Relaxed structures from a DFT study of a Ge vacancy near the interface of pseudomorphic Si0.75Ge0.25 on Si(001)

They can include metastable forms and reference structures, such as a clean host or a free molecule. Learned potentials proposed many of the starting structures, and made any amorphous part.

A periodic cell (Ge29Si210, charge -2), relaxed in HSE06:
239
Lattice="12.174 0 0 0 12.174 0 0 0 32.9198" pbc="T T T"
Si 7.917 0.592 0.692
Si 11.566 1.847 0.697
Si 3.038 3.023 0.715
Si 6.679 4.279 0.693
Ge 10.344 5.468 0.717
Si 1.831 6.677 0.71
Si 5.47 7.92 0.709
Ge 9.122 9.129 0.718
Ge 0.634 10.299 0.695
Si 4.273 11.557 0.721
Ge 0.017 0.014 2.099
Si 3.66 1.203 2.092
Ge 7.309 2.432 2.096
Si 10.97 3.623 2.115
Si 2.407 4.84 2.068
Si 6.107 6.1 2.062
Si 9.754 7.3 2.13
Si 1.237 8.466 2.119
Si 4.861 9.728 2.099
Si 8.474 10.97 2.1
Si 7.914 6.693 3.449
Si 1.87 0.588 3.488
Si 5.469 1.774 3.484
Si 9.167 3.014 3.493
Si 0.606 4.257 3.473
Ge 4.251 5.479 3.453
Si 11.588 7.875 3.49
Si 3.048 9.114 3.486
Si 6.676 10.334 3.479
Ge 10.313 11.548 3.517
Si 7.304 8.493 4.812
Si 9.725 1.226 4.914
Ge 1.212 2.414 4.891
Ge 4.87 3.606 4.901
Ge 8.537 4.862 4.877
Si 0.011 6.057 4.876
Si 3.621 7.296 4.87
Si 10.983 9.682 4.854
Si 2.471 10.947 4.852
Si 6.087 12.148 4.868
Si 7.894 0.615 6.244
Ge 5.497 7.851 6.242
Ge 9.148 9.04 6.234
Si 4.264 11.572 6.242
Si 11.538 1.799 6.3
Si 3.033 3.019 6.316
Si 6.711 4.23 6.29
Si 10.394 5.436 6.28
Si 1.829 6.651 6.252
Ge 0.629 10.331 6.263
Si 7.312 2.414 7.641
Si 1.212 8.451 7.631
Ge 8.547 10.944 7.635
Si 0.006 -0.001 7.676
Si 3.658 1.189 7.651
Si 10.97 3.625 7.673
Si 2.432 4.847 7.658
Si 6.104 6.022 7.676
Si 9.742 7.209 7.666
Ge 4.875 9.732 7.66
Si 1.837 0.596 9.031
Si 5.487 1.824 8.999
Si 9.13 3.002 9.024
Si 0.625 4.227 9.048
Si 4.268 5.416 9.021
Si 7.941 6.594 9.039
Si 6.725 10.318 9.033
Ge 11.574 7.851 9.076
Ge 2.999 9.058 9.083
Si 10.381 11.539 9.053
Si 9.738 1.182 10.383
Si 1.259 2.414 10.41
Si 4.877 3.617 10.394
Si 8.55 4.793 10.441
Ge 7.331 8.466 10.415
Si 10.964 9.726 10.447
Si 2.373 10.937 10.411
Ge 6.122 12.17 10.401
Si 0.046 6.003 10.484
Ge 3.62 7.159 10.528
Si 7.959 0.606 11.806
Ge 11.565 1.782 11.781
Si 3.067 3.052 11.784
Si 6.693 4.236 11.767
Si 5.502 7.842 11.825
Si 9.162 9.106 11.825
Si 0.615 10.277 11.818
Ge 4.222 11.552 11.785
Ge 10.407 5.356 11.898
Si 1.797 6.474 11.989
Si 3.592 1.226 13.14
Si 7.319 2.44 13.139
Si 6.109 6.045 13.179
Si 9.747 7.271 13.185
Si 1.242 8.442 13.168
Ge 4.878 9.693 13.202
Si 8.548 10.945 13.17
Si 0.034 12.115 13.163
Si 2.362 4.597 13.431
Ge 11.213 3.545 13.462
Si 1.726 0.871 14.512
Ge 5.448 1.863 14.521
Si 9.109 3.053 14.509
Si 4.255 5.497 14.521
Si 7.921 6.685 14.543
Si 10.381 11.523 14.523
Ge 11.615 7.765 14.593
Si 2.984 9.183 14.568
Si 6.732 10.366 14.557
Si 1.048 3.196 15.326
Si 2.371 11.118 15.839
Si 6.076 0.009 15.909
Ge 9.735 1.223 15.907
Si 4.869 3.732 15.934
Si 8.54 4.87 15.911
Ge 0.139 5.726 15.921
Si 3.627 7.337 15.904
Si 7.316 8.526 15.901
Si 10.975 9.704 15.91
Si 11.673 2.066 17.059
Si 2.887 3.186 17.071
Si 5.464 7.953 17.246
Si 0.601 10.438 17.241
Si 4.21 11.624 17.229
Si 7.877 0.622 17.286
Si 6.706 4.303 17.268
Si 10.346 5.507 17.29
Si 1.822 6.749 17.299
Si 9.131 9.155 17.267
Si 0.002 0.174 18.491
Si 3.566 1.345 18.493
Si 7.289 2.47 18.626
Si 10.929 3.675 18.618
Si 2.449 4.919 18.62
Si 6.082 6.131 18.623
Si 9.731 7.337 18.626
Si 1.217 8.605 18.607
Si 4.843 9.794 18.596
Si 8.509 10.983 18.626
Si 1.808 0.68 19.921
Si 5.409 1.886 19.917
Si 10.37 11.659 19.909
Si 9.118 3.068 19.988
Si 0.598 4.309 19.958
Si 4.26 5.514 19.989
Si 7.903 6.743 19.986
Si 11.566 7.969 19.965
Si 3.035 9.185 19.979
Si 6.671 10.386 19.972
Si 6.046 0.059 21.3
Si 9.726 1.248 21.338
Si 1.206 2.483 21.32
Si 4.863 3.687 21.34
Si 8.512 4.905 21.337
Si 12.171 6.133 21.326
Si 3.644 7.349 21.336
Si 7.284 8.566 21.343
Si 10.958 9.818 21.295
Si 2.422 11.028 21.309
Si 7.885 0.642 22.678
Si 11.559 1.863 22.691
Si 3.03 3.079 22.694
Si 6.691 4.289 22.702
Si 10.344 5.519 22.69
Si 1.818 6.735 22.697
Si 5.465 7.95 22.707
Si 9.13 9.189 22.673
Si 0.603 10.399 22.679
Si 4.243 11.613 22.687
Si 9.734 7.351 24.043
Si 1.207 8.566 24.049
Si 12.165 0.038 24.058
Si 3.642 1.256 24.061
Si 7.299 2.462 24.06
Si 10.951 3.688 24.056
Si 2.426 4.905 24.059
Si 6.077 6.117 24.061
Si 4.853 9.782 24.055
Si 8.502 10.995 24.051
Si 1.818 0.638 25.425
Si 5.472 1.851 25.423
Si 9.127 3.067 25.422
Si 0.603 4.29 25.424
Si 4.253 5.503 25.425
Si 7.912 6.726 25.414
Si 11.558 7.947 25.416
Si 3.032 9.164 25.42
Si 6.684 10.374 25.421
Si 10.335 11.597 25.417
Si 6.078 0.023 26.789
Si 9.734 1.243 26.792
Si 1.212 2.463 26.791
Si 4.864 3.675 26.788
Si 8.515 4.893 26.782
Si 12.165 6.116 26.785
Si 3.643 7.332 26.781
Si 7.297 8.544 26.783
Si 10.946 9.767 26.784
Si 2.427 10.985 26.789
Si 10.342 5.492 28.15
Si 1.822 6.716 28.149
Si 5.473 7.926 28.145
Si 0.603 10.367 28.15
Si 7.906 0.625 28.153
Si 11.564 1.846 28.158
Si 3.043 3.061 28.154
Si 6.691 4.276 28.151
Si 9.124 9.149 28.151
Si 4.254 11.582 28.155
Si 0.001 0.015 29.518
Si 3.649 1.234 29.523
Si 7.296 2.446 29.52
Si 10.952 3.668 29.525
Si 2.433 4.887 29.515
Si 6.074 6.097 29.514
Si 9.728 7.314 29.512
Si 1.215 8.539 29.515
Si 4.869 9.748 29.51
Si 8.517 10.973 29.52
Si 1.828 0.614 30.888
Si 5.474 1.832 30.895
Si 9.123 3.044 30.885
Si 0.615 4.27 30.884
Si 4.254 5.484 30.89
Si 7.9 6.701 30.875
Si 11.561 7.913 30.868
Si 3.052 9.13 30.88
Si 6.689 10.354 30.881
Si 10.35 11.578 30.879
Si 8.491 4.868 32.236
Si 0.018 6.1 32.242
Si 7.273 8.517 32.239
Si 10.953 9.737 32.218
Si 2.476 10.961 32.238
Si 9.742 1.22 32.258
Si 1.219 2.439 32.253
Si 4.854 3.655 32.262
Si 3.648 7.306 32.263
Si 6.086 12.172 32.258

A periodic cell (Ge29Si210), relaxed in HSE06:
239
Lattice="12.174 0 0 0 12.174 0 0 0 32.9198" pbc="T T T"
Si 7.914 0.599 0.685
Si 11.563 1.853 0.691
Si 3.035 3.031 0.71
Si 6.677 4.286 0.687
Ge 10.342 5.472 0.713
Si 1.827 6.683 0.707
Si 5.467 7.926 0.703
Ge 9.12 9.134 0.711
Ge 0.63 10.306 0.689
Si 4.269 11.565 0.713
Ge 0.014 0.023 2.088
Si 3.658 1.215 2.08
Ge 7.308 2.443 2.083
Si 10.968 3.63 2.107
Si 2.401 4.849 2.06
Si 6.103 6.109 2.051
Si 9.751 7.308 2.119
Si 1.23 8.476 2.109
Si 4.855 9.738 2.085
Si 8.47 10.979 2.086
Ge 4.245 5.498 3.436
Si 7.909 6.708 3.432
Si 1.866 0.609 3.471
Si 5.467 1.794 3.464
Si 9.163 3.027 3.48
Si 0.6 4.274 3.463
Si 11.58 7.891 3.478
Si 3.04 9.134 3.467
Si 6.669 10.353 3.457
Ge 10.307 11.565 3.497
Si 3.611 7.319 4.845
Si 7.294 8.515 4.783
Si 10.972 9.704 4.833
Si 2.468 10.971 4.828
Si 6.086 12.172 4.84
Si 9.72 1.24 4.895
Ge 1.208 2.433 4.875
Ge 4.866 3.628 4.876
Ge 8.532 4.88 4.855
Si 0.002 6.076 4.861
Si 7.887 0.633 6.221
Si 1.822 6.68 6.228
Ge 5.485 7.885 6.206
Ge 9.128 9.071 6.204
Ge 0.62 10.365 6.227
Si 4.263 11.608 6.208
Si 11.53 1.824 6.277
Si 3.031 3.047 6.29
Si 6.704 4.256 6.262
Si 10.38 5.467 6.26
Si 12.165 0.024 7.648
Si 3.657 1.219 7.622
Si 7.302 2.437 7.605
Si 10.955 3.652 7.643
Si 2.435 4.879 7.627
Si 6.093 6.059 7.631
Si 9.719 7.248 7.634
Si 1.208 8.494 7.59
Ge 4.883 9.777 7.615
Ge 8.525 10.963 7.617
Si 1.831 0.624 8.986
Si 5.489 1.845 8.97
Si 9.11 3.035 8.987
Si 0.615 4.269 8.998
Si 4.275 5.451 8.985
Si 7.908 6.649 9.004
Ge 11.553 7.925 9.015
Ge 3.005 9.125 9.015
Si 6.706 10.347 9.03
Si 10.361 11.563 9.022
Si 9.686 1.202 10.337
Si 1.253 2.451 10.347
Ge 6.103 0.03 10.399
Si 4.908 3.65 10.351
Si 8.497 4.835 10.377
Si 0.032 6.08 10.386
Ge 3.659 7.248 10.436
Ge 7.315 8.499 10.423
Si 10.949 9.771 10.435
Si 2.371 10.977 10.372
Ge 11.547 1.778 11.68
Si 3.086 3.071 11.695
Ge 10.347 5.498 11.75
Si 7.94 0.628 11.811
Si 6.698 4.253 11.777
Si 1.797 6.656 11.819
Si 5.486 7.868 11.838
Si 9.151 9.157 11.823
Si 0.615 10.347 11.784
Ge 4.193 11.582 11.777
Si 0.022 0.005 13.14
Si 3.585 1.287 13.123
Si 2.436 4.804 13.139
Si 1.24 8.523 13.143
Si 7.324 2.453 13.166
Ge 10.992 3.612 13.167
Si 6.072 6.041 13.195
Si 9.707 7.308 13.17
Ge 4.869 9.733 13.211
Si 8.551 10.986 13.188
Si 1.677 1.033 14.475
Ge 5.429 1.866 14.54
Si 0.81 3.752 14.499
Si 4.197 5.491 14.545
Si 7.897 6.678 14.548
Ge 11.607 7.794 14.538
Si 10.418 11.54 14.532
Si 9.137 3.041 14.557
Si 2.965 9.254 14.575
Si 6.738 10.38 14.569
Si 6.146 0.035 15.931
Si 8.445 4.833 15.92
Ge 0.086 5.763 15.892
Si 3.6 7.363 15.901
Si 7.312 8.524 15.906
Si 10.999 9.706 15.92
Si 2.367 11.228 15.863
Ge 9.998 1.278 15.957
Si 4.592 3.629 15.964
Si 8.014 0.646 17.29
Si 2.629 2.933 17.346
Si 6.551 4.227 17.265
Si 10.312 5.4 17.284
Si 1.833 6.658 17.296
Si 5.459 7.928 17.251
Si 9.149 9.126 17.266
Si 0.635 10.407 17.265
Si 4.258 11.623 17.256
Si 12.011 1.977 17.361
Si 7.295 2.445 18.631
Si 6.059 6.091 18.621
Si 9.757 7.285 18.611
Si 1.219 8.534 18.603
Si 4.848 9.762 18.605
Si 8.539 10.959 18.632
Si 0.045 0.028 18.675
Si 3.611 1.229 18.661
Si 10.991 3.643 18.689
Si 2.403 4.856 18.692
Si 5.468 1.837 19.995
Si 9.126 3.033 20.003
Si 4.264 5.463 20.011
Si 7.913 6.691 19.968
Si 11.569 7.929 19.981
Si 3.042 9.125 19.985
Si 6.686 10.357 19.971
Si 10.352 11.591 19.997
Si 1.847 0.576 20.068
Si 0.59 4.309 20.076
Si 8.526 4.878 21.349
Si 7.3 8.523 21.332
Si 10.959 9.751 21.348
Si 6.076 12.172 21.348
Si 9.726 1.219 21.373
Si 1.216 2.44 21.38
Si 4.878 3.651 21.374
Si 12.165 6.136 21.4
Si 3.647 7.302 21.355
Si 2.445 10.922 21.397
Si 7.898 0.605 22.722
Si 11.558 1.831 22.73
Si 3.046 3.046 22.732
Si 6.708 4.263 22.724
Si 10.335 5.497 22.731
Si 1.831 6.715 22.74
Si 5.481 7.912 22.707
Si 9.124 9.138 22.703
Si 0.601 10.34 22.735
Si 4.271 11.555 22.734
Si 12.169 0.002 24.087
Si 3.653 1.215 24.086
Si 7.304 2.434 24.084
Si 10.951 3.662 24.084
Si 2.435 4.876 24.088
Si 6.088 6.091 24.078
Si 9.726 7.319 24.085
Si 1.215 8.528 24.104
Si 4.88 9.731 24.087
Si 8.516 10.954 24.08
Si 1.824 0.612 25.444
Si 5.478 1.827 25.445
Si 9.129 3.043 25.446
Si 0.606 4.267 25.445
Si 4.263 5.482 25.442
Si 7.908 6.701 25.447
Si 11.556 7.914 25.45
Si 3.048 9.137 25.449
Si 6.699 10.343 25.449
Si 10.342 11.566 25.444
Si 6.086 -0.001 26.804
Si 9.738 1.219 26.809
Si 1.216 2.44 26.805
Si 4.868 3.654 26.802
Si 8.516 4.869 26.804
Si 12.167 6.088 26.809
Si 3.652 7.307 26.803
Si 7.304 8.521 26.813
Si 10.953 9.742 26.809
Si 2.437 10.963 26.807
Si 7.908 0.609 28.166
Si 11.566 1.83 28.168
Si 3.044 3.048 28.164
Si 6.69 4.259 28.167
Si 10.341 5.473 28.167
Si 1.825 6.7 28.163
Si 5.476 7.911 28.165
Si 9.13 9.133 28.172
Si 0.61 10.351 28.163
Si 4.26 11.57 28.169
Si 0.005 0.003 29.525
Si 3.652 1.224 29.53
Si 7.297 2.432 29.53
Si 10.954 3.652 29.535
Si 2.434 4.874 29.524
Si 6.076 6.084 29.526
Si 9.732 7.3 29.524
Si 1.22 8.526 29.525
Si 4.87 9.737 29.521
Si 8.52 10.961 29.531
Si 1.827 0.61 30.89
Si 5.473 1.828 30.899
Si 9.123 3.038 30.89
Si 0.614 4.264 30.887
Si 4.253 5.48 30.896
Si 7.9 6.695 30.881
Si 11.563 7.907 30.874
Si 3.052 9.126 30.886
Si 6.689 10.35 30.886
Si 10.352 11.574 30.883
Si 8.492 4.865 32.235
Si 0.018 6.097 32.242
Si 7.272 8.515 32.239
Si 10.953 9.735 32.216
Si 2.474 10.961 32.237
Si 9.742 1.218 32.257
Si 1.218 2.438 32.252
Si 4.853 3.653 32.262
Si 3.647 7.304 32.264
Si 6.085 12.171 32.257

A periodic cell (Ge29Si210, charge -2, net moment 2 μB), relaxed in HSE06:
239
Lattice="12.174 0 0 0 12.174 0 0 0 32.9198" pbc="T T T"
Si 7.911 0.608 0.682
Si 11.56 1.864 0.689
Si 3.034 3.041 0.707
Si 6.675 4.297 0.685
Ge 10.339 5.482 0.712
Si 1.825 6.692 0.705
Si 5.465 7.935 0.701
Ge 9.117 9.143 0.71
Ge 0.626 10.316 0.687
Si 4.266 11.574 0.711
Ge 0.01 0.034 2.089
Si 3.657 1.225 2.079
Ge 7.307 2.453 2.083
Si 10.966 3.64 2.107
Si 2.402 4.859 2.061
Si 6.102 6.119 2.053
Si 9.747 7.318 2.121
Si 1.227 8.486 2.109
Si 4.852 9.747 2.085
Si 8.467 10.989 2.086
Ge 4.245 5.506 3.443
Si 7.906 6.719 3.439
Si 1.864 0.62 3.471
Si 5.466 1.804 3.465
Si 9.161 3.038 3.483
Si 0.6 4.284 3.465
Si 11.577 7.901 3.48
Si 3.036 9.144 3.468
Si 6.666 10.361 3.461
Ge 10.301 11.576 3.501
Si 6.087 0.009 4.843
Si 3.607 7.33 4.849
Si 7.289 8.525 4.794
Si 10.968 9.715 4.835
Si 2.466 10.983 4.828
Si 9.715 1.252 4.904
Ge 1.205 2.442 4.879
Ge 4.865 3.633 4.886
Ge 8.53 4.889 4.863
Si 0.002 6.086 4.865
Si 7.882 0.647 6.234
Si 1.821 6.69 6.236
Ge 5.477 7.894 6.219
Ge 9.126 9.089 6.213
Ge 0.617 10.377 6.228
Si 4.263 11.621 6.208
Si 11.527 1.835 6.284
Si 3.027 3.056 6.299
Si 6.704 4.26 6.277
Si 10.381 5.475 6.265
Si 3.656 1.226 7.63
Si 7.299 2.445 7.633
Si 2.424 4.884 7.639
Si 6.081 6.06 7.642
Si 9.718 7.26 7.633
Si 1.206 8.509 7.593
Ge 4.878 9.795 7.622
Ge 8.537 10.986 7.636
Si 12.169 0.034 7.654
Si 10.954 3.661 7.655
Si 1.832 0.632 8.996
Si 5.471 1.863 8.997
Si 9.117 3.04 9.012
Si 0.61 4.274 9.02
Si 4.261 5.448 9.004
Si 7.907 6.649 8.997
Ge 11.552 7.931 9.015
Ge 2.999 9.144 9.025
Si 6.707 10.365 9.033
Si 10.375 11.593 9.047
Ge 6.11 0.045 10.411
Si 9.746 1.236 10.39
Si 1.245 2.443 10.364
Si 4.854 3.649 10.404
Si 8.497 4.85 10.383
Si 0.002 6.089 10.396
Ge 3.636 7.255 10.438
Ge 7.314 8.502 10.406
Si 10.953 9.779 10.436
Si 2.365 10.992 10.394
Si 7.965 0.649 11.806
Ge 11.578 1.873 11.786
Si 3.009 3.101 11.774
Si 6.684 4.263 11.766
Ge 10.349 5.438 11.788
Si 1.785 6.634 11.823
Si 5.483 7.868 11.816
Si 9.148 9.149 11.809
Si 0.605 10.353 11.809
Ge 4.199 11.606 11.795
Si 9.712 7.303 13.149
Si 1.209 8.499 13.138
Si 0.024 0.009 13.168
Si 3.591 1.294 13.164
Si 7.406 2.497 13.151
Si 2.185 4.78 13.215
Si 6.031 6.044 13.184
Ge 4.861 9.72 13.197
Si 8.543 10.978 13.162
Ge 11.396 3.798 13.342
Ge 5.502 1.876 14.513
Si 9.272 3.136 14.48
Si 4.116 5.457 14.49
Si 7.889 6.682 14.521
Si 6.731 10.368 14.55
Si 10.383 11.537 14.522
Si 1.772 0.76 14.572
Ge 11.595 7.766 14.568
Si 2.981 9.138 14.559
Ge 0.154 5.658 15.809
Si 6.086 0.005 15.908
Ge 9.757 1.248 15.887
Si 1.131 2.703 15.85
Si 4.83 3.711 15.911
Si 8.55 4.878 15.896
Si 3.608 7.296 15.9
Si 7.31 8.518 15.89
Si 10.971 9.701 15.893
Si 2.397 11.029 15.872
Si 2.998 3.069 17.249
Si 6.693 4.286 17.237
Si 5.462 7.918 17.233
Si 4.238 11.579 17.246
Si 7.898 0.619 17.272
Si 11.613 1.879 17.271
Si 10.381 5.478 17.258
Si 1.799 6.68 17.275
Si 9.137 9.128 17.257
Si 0.602 10.368 17.256
Si 12.171 0.024 18.616
Si 3.637 1.242 18.605
Si 7.288 2.457 18.616
Si 10.932 3.663 18.645
Si 2.45 4.888 18.646
Si 6.089 6.104 18.614
Si 9.75 7.299 18.614
Si 1.219 8.531 18.61
Si 4.855 9.746 18.603
Si 8.518 10.959 18.617
Si 1.824 0.62 19.98
Si 5.465 1.839 19.976
Si 9.113 3.048 19.995
Si 0.603 4.276 19.985
Si 4.273 5.489 19.995
Si 7.916 6.713 19.977
Si 11.566 7.929 19.977
Si 3.036 9.144 19.979
Si 6.684 10.354 19.971
Si 10.344 11.578 19.978
Si 6.081 0.01 21.336
Si 9.726 1.221 21.349
Si 1.211 2.447 21.343
Si 8.512 4.883 21.345
Si 12.172 6.102 21.345
Si 3.652 7.319 21.344
Si 7.296 8.533 21.343
Si 10.952 9.751 21.341
Si 2.435 10.97 21.344
Si 4.872 3.661 21.352
Si 7.904 0.611 22.709
Si 11.558 1.836 22.704
Si 3.038 3.055 22.706
Si 6.694 4.27 22.714
Si 10.343 5.491 22.703
Si 1.824 6.71 22.706
Si 5.474 7.927 22.71
Si 9.125 9.142 22.704
Si 0.605 10.361 22.703
Si 4.258 11.579 22.706
Si 12.168 0.012 24.068
Si 3.649 1.231 24.069
Si 7.302 2.441 24.071
Si 10.951 3.663 24.066
Si 2.43 4.882 24.067
Si 6.081 6.098 24.071
Si 9.733 7.315 24.067
Si 1.213 8.536 24.068
Si 4.866 9.753 24.07
Si 8.516 10.963 24.073
Si 1.821 0.622 25.43
Si 5.474 1.836 25.432
Si 9.128 3.05 25.432
Si 0.604 4.274 25.429
Si 4.255 5.489 25.431
Si 7.909 6.704 25.432
Si 11.559 7.925 25.43
Si 3.038 9.145 25.43
Si 6.69 10.356 25.435
Si 10.344 11.576 25.433
Si 6.08 0.01 26.795
Si 9.736 1.228 26.799
Si 1.213 2.449 26.794
Si 4.865 3.662 26.792
Si 8.515 4.875 26.794
Si 12.167 6.098 26.794
Si 3.646 7.317 26.79
Si 7.301 8.529 26.795
Si 10.952 9.75 26.795
Si 2.43 10.971 26.793
Si 7.905 0.618 28.157
Si 11.564 1.84 28.16
Si 3.041 3.056 28.156
Si 6.688 4.267 28.157
Si 10.341 5.484 28.155
Si 1.822 6.709 28.153
Si 5.473 7.919 28.151
Si 9.126 9.142 28.158
Si 0.606 10.359 28.155
Si 4.254 11.577 28.159
Si 0.001 0.012 29.517
Si 3.648 1.231 29.522
Si 7.294 2.441 29.523
Si 10.952 3.663 29.527
Si 2.432 4.883 29.516
Si 6.074 6.093 29.517
Si 9.729 7.31 29.514
Si 1.217 8.535 29.517
Si 4.868 9.745 29.511
Si 8.517 10.969 29.521
Si 1.824 0.619 30.885
Si 5.47 1.837 30.893
Si 9.12 3.048 30.884
Si 0.612 4.274 30.882
Si 4.251 5.489 30.889
Si 7.898 6.705 30.874
Si 11.56 7.917 30.868
Si 3.05 9.134 30.88
Si 6.687 10.359 30.879
Si 10.348 11.583 30.877
Si 1.216 2.447 32.248
Si 8.49 4.875 32.231
Si 0.015 6.107 32.239
Si 7.27 8.524 32.235
Si 10.95 9.744 32.212
Si 2.471 10.97 32.233
Si 6.082 0.006 32.252
Si 9.739 1.228 32.253
Si 4.852 3.663 32.257
Si 3.645 7.313 32.26

A periodic cell (Ge29Si210, charge -1, net moment 1 μB), relaxed in HSE06:
239
Lattice="12.174 0 0 0 12.174 0 0 0 32.9198" pbc="T T T"
Si 7.908 0.598 0.691
Si 11.557 1.855 0.694
Si 3.032 3.03 0.712
Si 6.672 4.286 0.695
Ge 10.336 5.475 0.716
Si 1.824 6.684 0.707
Si 5.463 7.926 0.708
Ge 9.114 9.135 0.716
Ge 0.624 10.308 0.69
Si 4.265 11.564 0.718
Ge 0.003 0.023 2.095
Si 3.65 1.211 2.089
Ge 7.297 2.438 2.097
Si 10.958 3.63 2.113
Si 2.397 4.847 2.064
Si 6.099 6.109 2.063
Si 9.742 7.308 2.129
Si 1.224 8.475 2.113
Si 4.85 9.735 2.097
Si 8.461 10.977 2.099
Ge 4.239 5.489 3.45
Si 1.856 0.602 3.482
Si 5.455 1.782 3.485
Si 9.153 3.026 3.494
Si 0.594 4.27 3.469
Si 7.903 6.708 3.454
Si 11.575 7.888 3.486
Si 3.031 9.129 3.478
Si 6.662 10.345 3.48
Ge 10.297 11.563 3.515
Si 7.289 8.51 4.818
Si 10.969 9.698 4.848
Si 2.454 10.963 4.844
Si 9.706 1.24 4.916
Ge 1.196 2.427 4.885
Ge 4.854 3.616 4.899
Ge 8.519 4.875 4.879
Si 12.168 6.069 4.87
Si 3.598 7.31 4.858
Si 6.069 12.157 4.873
Si 7.872 0.633 6.249
Si 1.81 6.666 6.246
Ge 5.466 7.869 6.231
Ge 9.138 9.069 6.235
Si 4.239 11.586 6.244
Si 11.521 1.818 6.295
Si 3.014 3.036 6.311
Si 6.69 4.244 6.294
Si 10.377 5.455 6.276
Ge 0.613 10.352 6.255
Si 3.636 1.209 7.649
Si 1.194 8.471 7.618
Ge 8.54 10.973 7.645
Si 12.164 0.02 7.67
Si 7.287 2.431 7.652
Si 10.95 3.642 7.67
Si 2.406 4.862 7.654
Si 6.056 6.041 7.664
Si 9.722 7.231 7.657
Ge 4.844 9.742 7.658
Si 1.818 0.614 9.026
Si 5.454 1.845 9.011
Si 9.114 3.024 9.025
Si 0.601 4.248 9.048
Si 4.231 5.423 9.032
Si 7.892 6.632 9
Si 6.701 10.337 9.015
Ge 11.556 7.886 9.06
Ge 2.969 9.059 9.089
Si 10.376 11.589 9.071
Ge 6.125 0.014 10.386
Si 9.757 1.242 10.426
Si 1.24 2.433 10.409
Si 4.832 3.63 10.422
Si 8.469 4.832 10.384
Ge 7.285 8.484 10.396
Si 10.942 9.756 10.439
Si 2.361 10.955 10.398
Si 0.002 6.034 10.466
Ge 3.567 7.148 10.555
Si 7.954 0.637 11.799
Si 3.023 3.026 11.823
Si 6.663 4.248 11.761
Ge 10.288 5.467 11.8
Si 5.468 7.834 11.821
Si 9.111 9.161 11.791
Si 0.6 10.316 11.802
Ge 4.235 11.531 11.757
Ge 11.587 1.895 11.86
Si 1.717 6.456 12.032
Si 3.647 1.192 13.127
Si 7.343 2.47 13.128
Si 9.665 7.343 13.146
Si 6.051 6.031 13.178
Si 1.2 8.469 13.162
Ge 4.873 9.685 13.197
Si 8.531 10.98 13.158
Si 0.028 12.152 13.17
Ge 11.162 3.836 13.421
Si 2.273 4.526 13.515
Si 1.844 0.656 14.51
Ge 5.492 1.846 14.518
Si 9.128 3.131 14.503
Si 7.872 6.699 14.532
Si 6.73 10.364 14.547
Si 10.364 11.57 14.511
Si 4.213 5.437 14.554
Ge 11.517 7.899 14.554
Si 2.992 9.112 14.552
Si 1.394 2.751 15.544
Ge 0 5.819 15.701
Si 6.112 0 15.91
Ge 9.763 1.281 15.866
Si 4.922 3.695 15.942
Si 8.515 4.904 15.911
Si 3.624 7.288 15.902
Si 7.3 8.531 15.898
Si 10.938 9.779 15.913
Si 2.431 10.987 15.88
Si 11.712 2.031 17.06
Si 3.055 3.088 17.205
Si 10.348 5.521 17.241
Si 1.769 6.665 17.197
Si 5.462 7.928 17.245
Si 0.608 10.395 17.244
Si 4.264 11.577 17.244
Si 7.922 0.634 17.274
Si 6.726 4.296 17.287
Si 9.12 9.157 17.264
Si 0.043 0.137 18.5
Si 3.648 1.25 18.578
Si 7.319 2.46 18.629
Si 10.977 3.694 18.573
Si 2.438 4.896 18.595
Si 6.087 6.12 18.627
Si 9.741 7.333 18.611
Si 1.209 8.526 18.569
Si 4.867 9.755 18.612
Si 8.524 10.986 18.623
Si 1.83 0.649 19.948
Si 10.39 11.645 19.907
Si 5.472 1.857 19.96
Si 9.165 3.059 19.959
Si 0.614 4.292 19.959
Si 4.255 5.503 19.972
Si 7.919 6.729 19.977
Si 11.572 7.945 19.96
Si 3.029 9.143 19.953
Si 6.694 10.372 19.978
Si 6.079 0.029 21.327
Si 9.752 1.241 21.328
Si 1.22 2.466 21.324
Si 4.869 3.677 21.332
Si 8.537 4.89 21.32
Si 0.006 6.117 21.326
Si 3.648 7.33 21.331
Si 7.307 8.55 21.341
Si 10.977 9.799 21.291
Si 2.428 10.982 21.309
Si 7.916 0.63 22.683
Si 11.573 1.85 22.694
Si 3.043 3.067 22.694
Si 6.707 4.279 22.684
Si 10.356 5.504 22.69
Si 1.826 6.72 22.697
Si 5.477 7.936 22.695
Si 9.148 9.176 22.672
Si 0.611 10.378 22.686
Si 4.252 11.588 22.685
Si 9.747 7.339 24.042
Si 0.002 0.023 24.059
Si 3.648 1.237 24.055
Si 7.309 2.453 24.052
Si 10.96 3.675 24.057
Si 2.435 4.891 24.059
Si 6.091 6.105 24.051
Si 1.215 8.549 24.055
Si 4.864 9.763 24.054
Si 8.523 10.981 24.054
Si 1.826 0.629 25.425
Si 5.479 1.841 25.415
Si 9.133 3.06 25.419
Si 0.61 4.281 25.424
Si 4.265 5.494 25.418
Si 7.92 6.719 25.41
Si 11.565 7.935 25.42
Si 3.041 9.152 25.42
Si 6.695 10.366 25.416
Si 10.348 11.587 25.422
Si 6.084 0.015 26.783
Si 9.738 1.236 26.791
Si 1.216 2.454 26.79
Si 4.869 3.665 26.781
Si 8.52 4.887 26.779
Si 12.171 6.106 26.787
Si 3.651 7.321 26.779
Si 7.304 8.537 26.78
Si 10.954 9.757 26.787
Si 2.433 10.975 26.787
Si 6.693 4.271 28.147
Si 10.343 5.487 28.149
Si 1.827 6.711 28.148
Si 5.478 7.922 28.142
Si 7.908 0.621 28.15
Si 11.565 1.842 28.156
Si 3.046 3.057 28.151
Si 9.127 9.144 28.151
Si 0.608 10.362 28.15
Si 4.259 11.579 28.152
Si 0.001 0.012 29.516
Si 3.65 1.231 29.52
Si 7.295 2.443 29.517
Si 10.951 3.664 29.525
Si 2.434 4.883 29.513
Si 6.074 6.093 29.511
Si 9.728 7.31 29.511
Si 1.217 8.535 29.515
Si 4.87 9.745 29.507
Si 8.516 10.97 29.517
Si 1.825 0.616 30.885
Si 5.472 1.834 30.893
Si 9.12 3.045 30.884
Si 0.613 4.271 30.882
Si 4.253 5.486 30.888
Si 7.897 6.701 30.874
Si 11.559 7.914 30.866
Si 3.051 9.132 30.878
Si 6.687 10.355 30.879
Si 10.347 11.58 30.877
Si 8.485 4.869 32.235
Si 0.013 6.102 32.24
Si 7.267 8.519 32.237
Si 10.946 9.739 32.215
Si 2.47 10.964 32.236
Si 6.081 0.001 32.255
Si 9.735 1.222 32.256
Si 1.213 2.442 32.251
Si 4.85 3.658 32.261
Si 3.644 7.309 32.261
